Relaxed crystal structures

Ti2MoSn (P4/mmm), relaxed in r2SCAN:
{"group": "P4/mmm", "cell": {"a": 3.357, "c": 6.122}, "sites": [["Ti", "2g", 0, 0, 0.2269], ["Mo", "1c", 0.5, 0.5, 0], ["Sn", "1d", 0.5, 0.5, 0.5]]}

HeTi8Mo4Al4 (I4/mmm), no spin, relaxed in r2SCAN:
{"group": "I4/mmm", "cell": {"a": 6.521, "c": 12.446}, "sites": [["He", "2a", 0, 0, 0], ["Al", "8h", 0.2669, 0.2669, 0], ["Mo", "8f", 0.25, 0.25, 0.25], ["Ti", "4e", 0, 0, 0.1421], ["Ti", "4e", 0, 0, 0.3618], ["Ti", "8g", 0, 0.5, 0.1326]]}

ZrTi2Al (Cmcm), relaxed in r2SCAN:
{"group": "Cmcm", "cell": {"a": 5.95, "b": 10.249, "c": 4.779}, "sites": [["Al", "4c", 0, 0.1654, 0.25], ["Zr", "4c", 0, 0.6653, 0.25], ["Ti", "8g", 0.2317, 0.9193, 0.25]]}

ZrTi2Si (I-4), relaxed in r2SCAN:
{"group": "I-4", "cell": {"a": 10.398, "c": 5.298}, "sites": [["Ti", "8g", 0.0806, 0.1073, 0.2206], ["Zr", "8g", 0.3549, 0.028, 0.9833], ["Ti", "8g", 0.185, 0.2187, 0.7504], ["Si", "8g", 0.2812, 0.0391, 0.4744]]}

YTi2Si (Cmcm), relaxed in r2SCAN:
{"group": "Cmcm", "cell": {"a": 4.024, "b": 19.639, "c": 4.017}, "sites": [["Ti", "4c", 0, 0.0511, 0.25], ["Ti", "4c", 0, 0.4481, 0.25], ["Si", "4c", 0, 0.8514, 0.25], ["Y", "4c", 0, 0.6907, 0.25]]}

ZrTi2Ge (P4/mmm), relaxed in r2SCAN:
{"group": "P4/mmm", "cell": {"a": 3.853, "c": 19.496}, "sites": [["Ti", "2f", 0, 0.5, 0], ["Ge", "2g", 0, 0, 0.0994], ["Zr", "2h", 0.5, 0.5, 0.1358], ["Zr", "2g", 0, 0, 0.244], ["Ge", "2h", 0.5, 0.5, 0.2813], ["Ti", "4i", 0, 0.5, 0.3824], ["Ti", "1b", 0, 0, 0.5], ["Ti", "1d", 0.5, 0.5, 0.5]]}

Ti2NiSn (P-4m2), relaxed in r2SCAN:
{"group": "P-4m2", "cell": {"a": 4.114, "c": 20.151}, "sites": [["Sn", "1a", 0, 0, 0], ["Ti", "1b", 0.5, 0.5, 0], ["Ni", "2g", 0, 0.5, 0.0739], ["Ti", "2e", 0, 0, 0.1492], ["Sn", "2f", 0.5, 0.5, 0.1471], ["Ni", "2g", 0, 0.5, 0.7782], ["Sn", "2e", 0, 0, 0.3006], ["Ti", "2f", 0.5, 0.5, 0.2934], ["Ti", "2g", 0, 0.5, 0.4043], ["Ti", "2g", 0, 0.5, 0.5931], ["Ni", "1c", 0.5, 0.5, 0.5], ["Ti", "1d", 0, 0, 0.5]]}

ZrTi2Ga (Cmcm), relaxed in r2SCAN:
{"group": "Cmcm", "cell": {"a": 3.909, "b": 19.614, "c": 3.836}, "sites": [["Ti", "4c", 0, 0.0548, 0.25], ["Ti", "4c", 0, 0.4418, 0.25], ["Ga", "4c", 0, 0.8408, 0.25], ["Zr", "4c", 0, 0.6954, 0.25]]}

ZrTi2Ga (Amm2), relaxed in r2SCAN:
{"group": "Amm2", "cell": {"a": 4.03, "b": 4.013, "c": 45.081}, "sites": [["Zr", "2a", 0, 0, 0.0249], ["Ga", "2b", 0.5, 0, 0.5378], ["Ti", "2b", 0.5, 0, 0.0809], ["Ti", "2a", 0, 0, 0.5808], ["Zr", "2a", 0, 0, 0.1299], ["Ga", "2b", 0.5, 0, 0.6288], ["Ti", "2b", 0.5, 0, 0.1775], ["Ti", "2a", 0, 0, 0.6775], ["Zr", "2a", 0, 0, 0.2252], ["Ga", "2b", 0.5, 0, 0.7261], ["Ti", "2b", 0.5, 0, 0.275], ["Ti", "2a", 0, 0, 0.775], ["Ti", "2a", 0, 0, 0.3211], ["Ti", "2b", 0.5, 0, 0.8213], ["Zr", "2b", 0.5, 0, 0.3705], ["Ga", "2a", 0, 0, 0.8708], ["Ti", "2a", 0, 0, 0.4193], ["Ti", "2b", 0.5, 0, 0.9194], ["Ga", "2a", 0, 0, 0.9623], ["Zr", "2b", 0.5, 0, 0.4751]]}

CeTi2Si (Cmcm), relaxed in r2SCAN:
{"group": "Cmcm", "cell": {"a": 4.066, "b": 20.093, "c": 4.096}, "sites": [["Ti", "4c", 0, 0.0526, 0.25], ["Ti", "4c", 0, 0.4485, 0.25], ["Si", "4c", 0, 0.8576, 0.25], ["Ce", "4c", 0, 0.6921, 0.25]]}
